Relaxed structures: amorphous Zr62La20Y18 oxide

A learned potential made each cell by melting and quenching, and DFT then relaxed it at 0 K.

A cell of the glass, with its volume free (La7O65Y7Zr22), relaxed in r2SCAN+rVV10:
101
Lattice="11.2943 0 0 0 11.2943 0 0 0 11.2943" pbc="T T T"
O 3.046 4.118 0.157
O 8.757 5.195 0.254
Zr 2.081 7.928 0.435
O 2.545 1.293 0.522
Zr 4.192 2.453 0.635
O 3.962 6.836 0.736
Zr 6.971 5.487 1.206
O 1.434 6.162 1.256
O 5.612 1.387 1.448
Zr 0.949 10.957 1.391
O 10.385 6.936 1.734
O 8.939 1.584 1.769
O 4.646 9.111 1.778
O 11.277 3.777 1.891
O 7.808 10.329 1.913
Zr 5.89 10.795 2.046
O 1.559 9.064 2.053
Y 3.334 5.267 2.156
Y 9.136 8.573 2.204
O 7.59 3.919 2.343
O 10.353 10.562 2.269
O 3.806 3.087 2.585
Zr 9.47 3.335 2.649
O 5.465 5.366 2.615
O 7.524 7.019 2.584
Zr 0.215 5.715 2.906
O 1.657 0.384 3.069
Zr 8.837 0.328 3.393
O 6.798 0.825 3.507
Y 5.524 7.534 3.473
La 5.914 3.093 3.688
O 1.862 4.718 3.769
O 9.794 5.058 3.786
O 3.496 6.943 3.888
O 5.668 9.72 4.039
La 2.899 9.681 4.083
La 2.263 2.238 4.189
O 9.553 2.1 4.258
O 0.857 7.082 4.283
O 9.434 8.399 4.442
O 4.058 0.563 4.541
Y 8.413 6.348 4.995
Zr 5.925 0.139 5.306
Zr 2.385 6.004 5.336
O 8.172 11.232 5.333
O 7.283 4.456 5.474
O 6.18 6.852 5.535
O 1.153 9.958 5.556
Zr 11.03 8.175 5.687
O 3.949 4.455 5.822
O 6.131 2.091 5.859
O 1.78 1.674 6.43
O 1.353 4.415 6.373
O 10.076 6.533 6.358
O 3.811 8.544 6.365
La 8.51 2.474 6.512
Zr 5.732 4.832 6.78
O 1.367 7.104 6.818
Zr 0.483 0.11 6.893
O 6.136 10.273 7.036
Zr 5.649 8.148 7.065
O 10.633 9.433 7.231
Y 8.608 10.219 7.193
O 9.971 0.788 7.284
O 7.777 8.129 7.48
Zr 2.643 3.36 7.56
Y 0.087 5.495 7.841
O 9.889 3.83 7.884
O 5.155 6.341 8.008
La 2.217 8.746 8.229
O 4.626 3.663 8.312
O 7.18 4.191 8.269
O 6.926 1.18 8.418
O 1.293 10.894 8.574
O 2.192 4.903 8.809
O 3.913 10.521 8.81
O 2.064 2.189 9.139
Zr 5.882 10.872 9.135
O 5.848 8.706 9.162
O 9.13 6.499 9.265
Zr 6.222 2.77 9.443
O 8.051 10.182 9.355
Zr 8.896 4.383 9.533
Zr 7.871 8.098 9.557
Zr 2.671 0.375 9.886
Y 4.004 5.473 9.889
O 3.436 7.806 9.955
O 4.743 1.401 10.08
O 10.912 4.857 10.08
O 8.188 2.629 10.282
O 0.698 7.616 10.251
La 0.931 3.202 11.013
Zr 10.364 6.683 11.031
O 6.582 7.08 11.035
La 9.014 0.398 11.094
O 5.696 4.075 11.072
Zr 5.056 8.409 11.126
O 2.112 10.041 11.064
O 9.181 8.402 11.161
O 5.913 10.35 11.188
O 11.233 0.847 11.255

A cell of the glass, with its volume free (La8O65Y6Zr22), relaxed in r2SCAN+rVV10:
101
Lattice="11.0799 0 0 0 11.0799 0 0 0 11.0799" pbc="T T T"
O 5.441 0.399 0.276
O 9.236 0.216 0.531
O 4.863 6.171 0.638
Zr 1.681 10.863 0.572
O 0.176 9.5 0.712
O 2.97 9.257 0.841
Zr 7.294 10.691 0.82
O 2.922 1.499 0.95
O 7.781 4.902 0.918
O 5.729 8.948 0.855
La 7.556 7.308 1.123
O 5.514 2.996 1.172
O 10.012 7.241 1.192
O 9.905 2.874 1.254
O 1.108 4.917 1.282
Zr 0.873 7.684 1.487
Zr 1.39 2.774 1.55
Zr 7.643 2.985 1.767
Y 9.998 5.057 1.928
O 0.723 0.855 2.142
Zr 4.957 4.745 2.091
Zr 4.374 8.165 2.206
O 8 9.445 2.183
O 3.151 3.729 2.299
O 2.669 7.046 2.499
O 7.295 1.079 2.586
Y 10.079 10.36 2.646
La 4.584 1.187 2.717
O 5.998 7.332 3.014
O 6.522 4.265 3.199
O 8.618 6.248 3.247
O 0.373 6.272 3.235
O 0.736 9.047 3.19
O 4.345 9.845 3.259
O 0.874 3.39 3.534
Zr 2.061 5.179 3.508
O 8.735 3.338 3.554
O 4.132 5.43 3.811
O 10.059 0.841 4.444
O 2.746 1.095 4.375
O 9.249 9.249 4.472
Zr 7.918 5.033 4.631
Y 10.183 7.291 4.64
Zr 7.891 1.605 4.679
Zr 0.796 1.714 4.719
La 6.882 8.913 4.667
O 5.88 1.821 4.754
La 2.396 9.444 4.835
O 4.125 7.764 5.529
O 2.286 5.184 5.6
O 9.849 5.175 5.558
Zr 4.306 5.741 5.763
O 8.113 7.082 5.761
O 7.808 0.026 5.939
O 6.288 5.244 5.925
O 0.575 8.246 5.965
O 5.104 10.098 5.956
O 8.127 3.09 6.129
O 1.097 0.205 6.279
La 4.352 1.067 6.355
O 0.502 2.861 6.399
La 10.065 10.227 6.447
O 4.408 3.719 6.751
Zr 10.029 3.979 7.123
Zr 6.411 3.649 7.301
O 6.718 8.635 7.427
Zr 4.631 8.665 7.415
O 2.779 9.531 7.444
Y 2.314 3.863 7.501
O 4.036 6.433 7.735
Zr 7.942 7.075 7.827
O 6.084 1.768 7.937
O 8.186 4.972 7.903
La 1.219 7.526 8
O 2.807 1.816 8.128
Y 7.146 10.86 8.116
O 0.492 5.045 8.176
Zr 1.687 0.038 8.345
O 9.579 7.904 8.376
O 9.257 0.106 8.52
O 0.421 9.56 8.487
O 5.041 10.45 8.64
O 9.495 3.039 8.903
O 5.899 4.156 9.251
O 4.482 7.993 9.511
O 3.062 4.612 9.634
Zr 4.777 5.947 9.682
O 6.987 6.448 9.686
Zr 8.126 4.451 9.987
Y 9.879 9.653 9.981
O 2.917 10.951 9.975
O 0.434 0.462 10.09
La 4.475 2.17 10.082
O 7.601 9.69 10.179
Zr 0.906 5.032 10.312
Zr 9.983 1.891 10.529
O 1.265 7.02 10.496
Zr 4.528 9.743 10.47
O 0.827 2.937 10.644
O 9.961 5.113 10.551
O 7.842 2.509 10.789

A cell of the glass, with its volume free (La7O67Y7Zr23), relaxed in r2SCAN+rVV10:
104
Lattice="11.2215 0 0 0 11.2215 0 0 0 11.2215" pbc="T T T"
O 9.892 8.342 0.201
La 7.754 10.311 0.242
Zr 9.243 6.404 0.276
Zr 1.53 1.758 0.364
O 10.433 4.756 0.623
Zr 0.585 9.127 0.63
Zr 3.578 7.633 0.722
Zr 5.909 4.852 1.032
Zr 4.247 10.963 1.147
O 0.833 11.122 1.092
La 9.366 2.626 1.337
O 5.32 8.832 1.293
O 3.322 1.483 1.375
O 2.762 9.423 1.534
O 7.346 3.813 2.12
O 0.583 7.763 2.129
O 7.733 1.147 2.199
O 0.801 2.208 2.329
O 9.355 6.408 2.304
O 10.02 10.313 2.339
O 3.089 6.549 2.444
O 7.696 9.401 2.448
O 4.72 3.694 2.512
La 0.486 5.301 2.714
O 5.95 6.266 2.666
O 5.284 0.28 2.765
Zr 0.474 0.169 3.056
Zr 6.146 8.297 3.124
Y 2.895 2.344 3.313
Zr 6.265 2.338 3.287
Y 9.954 8.301 3.414
O 9.731 3.873 3.558
Y 2.241 8.324 3.619
Zr 8.339 10.97 3.643
Y 7.981 5.329 3.714
O 2.424 0.269 3.877
O 10.101 0.991 4.121
Y 4.244 5.336 4.051
O 4.432 8.82 4.078
O 7.831 7.451 4.227
O 2.211 4.237 4.304
O 0.62 9.668 4.283
O 0.196 6.836 4.501
O 4.669 1.949 4.614
O 6.291 4.011 4.747
O 7.597 1.534 4.819
Y 4.503 10.896 4.838
O 9.277 9.751 4.978
O 6.731 10.176 4.979
Zr 9.537 2.7 5.231
O 2.728 7.018 5.42
O 5.638 6.403 5.596
O 0.2 2.692 5.729
O 8.553 4.523 5.997
La 7.626 8.219 6.34
La 10.978 10.809 6.265
Zr 1.726 3.739 6.382
Zr 0.764 7.114 6.421
O 2.7 1.873 6.453
O 3.908 4.414 6.503
Zr 7.464 0.318 6.694
O 5.425 0.504 6.71
Zr 4.683 2.379 6.661
Zr 6.52 4.847 6.728
O 9.229 1.395 6.877
Zr 4.167 6.922 6.925
O 9.883 7.258 6.854
O 0.4 5.232 7.097
O 0.651 8.869 7.393
O 8.64 10.023 7.405
O 6.342 3.128 7.699
Zr 9.506 5.414 7.705
O 5.438 8.262 7.665
O 2.802 10.431 7.771
O 7.609 6.168 7.875
O 2.425 7.027 8.049
O 0.236 0.811 8.26
O 5.145 5.771 8.348
Zr 2.258 1.029 8.411
O 1.773 3.338 8.447
O 7.428 0.787 8.645
O 9.768 3.579 8.571
O 4.232 2.078 8.725
La 9.882 8.811 9.019
Zr 2.321 8.873 8.985
Zr 9.532 1.466 9.104
O 10.103 6.209 9.547
La 3.658 4.31 9.579
Zr 5.889 7.392 9.57
Zr 6.176 1.866 9.786
Y 0.198 4.251 9.893
O 7.485 8.495 9.889
O 0.709 9.592 9.886
O 4.196 8.516 10.013
O 9.458 10.931 10.129
O 2.548 0.553 10.316
O 8.07 2.204 10.605
O 10.903 2.207 10.666
O 5.47 3.487 10.831
O 1.873 7.638 10.907
O 5.655 0.309 11
O 4.691 6.116 11.067
O 1.982 3.755 11.176
O 7.33 5.927 11.186

A cell of the glass, with its volume free (La7O67Y7Zr23), relaxed in r2SCAN+rVV10:
104
Lattice="11.2906 0 0 0 11.2906 0 0 0 11.2906" pbc="T T T"
O 1.427 7.69 0.095
O 8.305 3.948 0.24
O 5.095 2.052 0.382
O 9.98 0.896 0.579
Zr 2.528 9.574 0.649
O 0.646 10.389 0.636
O 9.645 9.178 0.664
O 3.874 11.045 0.92
O 9.473 6.24 1.047
Zr 4.328 3.889 1.105
Zr 0.31 5.983 1.178
O 4.917 6.052 1.161
O 2.447 5.359 1.293
Y 7.163 5.599 1.289
O 7.402 7.88 1.316
La 5.633 9.332 1.648
Zr 10.258 10.747 2.019
O 3.302 8.466 2.06
O 5.998 3.904 2.34
O 0.037 4.421 2.335
O 3.166 2.841 2.36
Y 4.684 1.221 2.628
O 11.25 7.424 2.583
Zr 9.17 7.538 2.73
O 6.281 11.118 2.834
Y 3.858 6.676 3.178
O 9.026 9.499 3.201
O 9.226 0.891 3.263
O 0.612 1.868 3.271
Zr 1.604 3.758 3.323
O 7.587 6.268 3.447
O 0.466 10.353 3.393
O 3.392 -0.001 3.883
O 5.471 8.285 3.859
O 2.706 5.117 4.24
Zr 10.11 2.361 4.278
O 5.528 2.272 4.432
O 8.616 3.764 4.351
Zr 6.582 3.972 4.37
Zr 1.535 0.418 4.456
La 7.649 10.91 4.595
O 9.712 7.213 4.798
O 2.785 7.763 4.82
La 0.487 8.355 4.824
O 5.37 5.541 4.859
O 0.278 3.792 5.015
Zr 6.685 7.239 5.189
La 4.117 9.586 5.432
O 10.95 0.991 5.621
O 2.374 2.091 5.68
Y 9.891 5.299 5.884
O 7.513 8.983 5.956
O 1.828 10.334 5.965
La 3.147 6.044 6.365
Y 4.641 2.129 6.478
O 0.697 6.349 6.52
O 5.6 11.272 6.482
O 9.875 3.085 6.65
O 6.67 3.351 6.555
O 7.802 6.195 6.56
O 8.306 0.676 6.693
O 5.204 7.485 6.746
Zr 0.697 2.546 6.75
O 10.722 9.503 6.838
O 4.106 4.187 7.479
Y 8.935 8.143 7.484
Zr 10.077 0.031 7.611
O 3.204 8.945 7.65
Zr 8.207 2.566 7.7
O 0.824 0.839 7.956
Zr 1.504 9.973 8.018
O 1.142 3.937 8.11
O 9.86 5.828 8.12
Zr 6.791 10.872 8.129
La 6.218 5.365 8.169
Zr 0.537 6.115 8.549
O 8.673 10.157 8.511
O 3.934 1.857 8.567
O 0.86 8.127 8.792
Zr 4.793 8.54 8.813
O 6.824 8.619 8.786
O 6.931 1.392 8.954
O 8.008 4.07 8.966
O 9.697 1.575 9.053
Zr 2.944 3.626 9.14
O 5.043 10.622 9.226
O 2.385 5.74 9.343
O 4.743 6.652 9.368
O 11.074 10.399 9.358
O 9.588 7.805 9.721
O 2.359 10.711 9.896
Zr 9.106 5.33 10.209
Zr 3.97 0.774 10.282
Y 0.372 0.973 10.38
O 7.421 6.416 10.376
O 2.296 2.192 10.527
O 4.228 4.426 10.48
O 11.169 5.423 10.49
Zr 11.13 8.823 10.568
Zr 7.943 8.58 10.739
O 3.98 8.536 10.784
Zr 3.42 6.522 10.953
La 7.929 1.662 11.116
O 7.108 10.327 11.159

A cell of the glass, with its volume free (La8O67Y6Zr23), relaxed in r2SCAN+rVV10:
104
Lattice="11.2684 0 0 0 11.2684 0 0 0 11.2684" pbc="T T T"
Y 0.084 6.86 0.013
O 5.998 8.475 0.011
La 4.919 1.492 0.143
Zr 8.082 4.17 0.071
O 11.044 0.229 0.333
O 4.651 5.957 0.355
Zr 2.789 5.018 0.638
O 9.468 7.907 0.778
O 9.232 2.595 0.921
O 4.086 3.379 1.244
O 8.789 10.552 1.227
Zr 10.569 9.631 1.422
O 1.464 9.711 1.42
O 4.286 10.752 1.368
O 6.885 1.461 1.498
O 1.042 5.678 1.542
Y 11.061 3.716 1.647
O 3.799 8.055 1.765
O 7.249 4.724 1.86
La 6.477 10.081 1.865
Y 9.006 0.983 2.611
La 5.37 6.444 2.624
O 1.674 2.762 2.683
Zr 3.089 9.722 2.708
O 3.197 5.297 2.791
Zr 6.566 3.008 2.852
O 7.07 8.066 2.943
O 10.87 8.128 2.909
Y 8.98 6.923 3.092
Zr 3.544 3.336 3.247
O 10.298 5.157 3.162
O 4.955 1.776 3.312
O 10.53 2.33 3.366
O 10.865 10.84 3.409
O 2.538 0.242 3.607
La 1.201 6.238 3.813
Zr 0.867 1.291 3.953
O 8.011 2.448 3.997
O 5.434 4.351 3.956
O 4.709 9.968 4.125
O 7.609 11.125 4.067
O 1.933 8.647 4.318
Zr 11.086 9.074 4.801
Zr 4.203 0.584 4.957
O 8.322 5.755 4.982
O 5.117 7.136 5.004
O 9.111 8.401 4.987
O 3.342 2.565 5.147
La 9.773 3.807 5.132
O 0.95 4.369 5.172
La 6.842 9.012 5.267
O 11.171 7.213 5.74
Zr 7.658 1.104 5.773
O 0.855 1.795 5.876
Y 6.231 5.414 5.883
O 7.455 3.305 6.232
La 3.501 8.369 6.185
O 5.677 0.852 6.253
O 9.577 1.526 6.34
O 3.065 10.823 6.327
Zr 2.224 3.625 6.464
O 0.048 10.139 6.525
Zr 9.21 6.897 6.607
O 3.068 5.51 6.804
O 7.731 10.529 6.773
O 7.282 7.226 6.935
Zr 11.09 0.799 7.437
O 9.405 4.888 7.598
O 4.969 9.712 7.74
O 2.766 1.971 7.865
O 5.904 4.656 7.917
O 1.837 8.059 7.921
O 7.543 1.468 8.242
Zr 7.523 3.423 8.204
O 1.256 4.276 8.21
O 9.606 8.08 8.258
Zr 6.525 10.965 8.342
Zr 3.401 11.109 8.294
Zr 0.059 9.098 8.421
Zr 2.262 6.184 8.629
O 1.356 10.906 8.767
O 10.081 10.897 8.772
O 0.006 2.233 8.978
O 4.303 6.904 9.111
O 4.957 0.754 9.186
Zr 10.641 4.376 9.205
O 0.196 6.292 9.194
Zr 2.006 2.718 9.571
O 8.977 3.186 9.649
Zr 5.36 5.228 9.781
O 3.423 4.29 9.854
O 7.509 10.528 10.025
O 3.239 9.724 10.094
O 7.301 5.849 10.242
La 8.021 8.125 10.162
O 6.403 3.402 10.322
Y 9.206 0.831 10.368
O 0.143 9.043 10.516
O 2.581 1.2 10.739
O 2.3 6.752 10.747
Zr 4.082 8.066 10.924
Zr 1.553 10.724 10.904
O 1.084 3.891 10.997
O 9.933 5.104 11.117

A cell of the glass, with its volume free (La7O67Y7Zr23), relaxed in r2SCAN+rVV10:
104
Lattice="11.0583 0 0 0 11.0583 0 0 0 11.0583" pbc="T T T"
Zr 1.229 0.39 0.163
O 7.013 0.576 0.317
Zr 2.379 4.155 0.253
Y 1.941 7.921 0.266
Zr 10.329 2.993 0.385
Zr 6.063 8.11 0.379
La 5.752 4.466 0.558
O 8.373 2.963 0.719
La 9.351 6.764 0.744
La 9.083 10.239 0.926
O 5.192 9.95 1.028
O 2.258 5.918 1.051
O 10.451 1.083 1.185
O 1.29 2.578 1.231
O 3.763 3.609 1.647
O 10.142 4.609 1.693
O 7.47 5.41 1.736
O 2.269 0.039 1.807
O 5.252 6.728 1.775
O 7.593 8.193 2.019
Zr 6.366 0.622 2.223
O 6.426 2.711 2.406
O 11.025 7.132 2.386
O 2.664 8.333 2.355
O 4.388 0.994 2.746
Zr 3.883 9.925 2.665
Zr 2.647 2.138 2.781
Zr 8.274 3.821 2.751
O 8.18 0.386 2.938
O 10.2 9.953 2.998
Y 3.329 6.122 3.061
Zr 6.749 6.757 3.238
O 1.65 4.326 3.298
Zr 10.984 5.4 3.432
Y 10.352 1.048 3.583
O 5.861 9.751 3.584
O 8.657 5.795 3.842
O 10.004 3.219 3.869
La 0.768 8.769 3.986
O 5.558 4.989 4.058
O 1.379 1.284 4.228
Zr 5.552 2.796 4.411
O 4.704 7.366 4.381
O 3.535 2.817 4.494
Y 8.242 9.719 4.472
O 7.633 3.22 4.594
O 3.388 9.893 4.615
O 1.575 6.627 4.66
O 6.211 0.93 4.871
O 9.752 8.224 5.083
O 7.051 7.518 5.181
O 10.505 5.156 5.442
O 9.577 0.183 5.515
Zr 5.162 9.189 5.531
La 1.668 3.761 5.62
Zr 5.418 5.973 5.9
Zr 9.068 3.551 5.975
Zr 9.064 6.634 5.98
La 2.399 0.26 6.247
O 3.452 5.337 6.197
O 7.424 5.159 6.371
O 6.967 9.862 6.426
O 5.545 2.878 6.451
O 1.701 8.988 6.566
O 10.778 2.443 6.737
Zr 2.114 7.005 6.684
Zr 6.321 0.93 6.908
O 4.452 7.737 6.914
O 4.561 10.737 7.002
O 8.165 2.148 7.223
O 2.642 2.339 7.369
O 0.085 7.043 7.366
Zr 9.703 0.617 7.456
O 9.384 4.826 7.658
O 1.228 4.53 7.842
O 8.153 7.27 7.808
O 5.456 5.545 7.941
O 0.661 0.363 8.04
O 9.68 9.663 8.038
Y 4.472 3.456 8.226
O 7.744 0.134 8.5
Zr 7.745 9.118 8.486
Zr 0.951 2.535 8.557
Zr 7.538 5.377 8.586
Y 0.585 9.077 8.643
O 2.48 7.172 8.73
O 5.477 1.548 8.813
Zr 10.875 5.653 8.852
Zr 4.513 7.091 8.968
O 5.724 8.881 9.162
O 6.62 3.799 9.494
O 10.06 1.953 9.563
Y 7.663 1.94 9.791
La 4.468 10.765 9.776
O 2.229 1.802 10.019
O 3.831 4.63 10.017
O 9.099 5.349 10.029
O 2.339 9.998 10.065
O 0.567 4.073 10.183
O 6.338 6.46 10.183
O 0.108 7.212 10.172
O 7.995 8.674 10.488
O 4.081 7.862 10.79
O 0.022 9.824 10.923
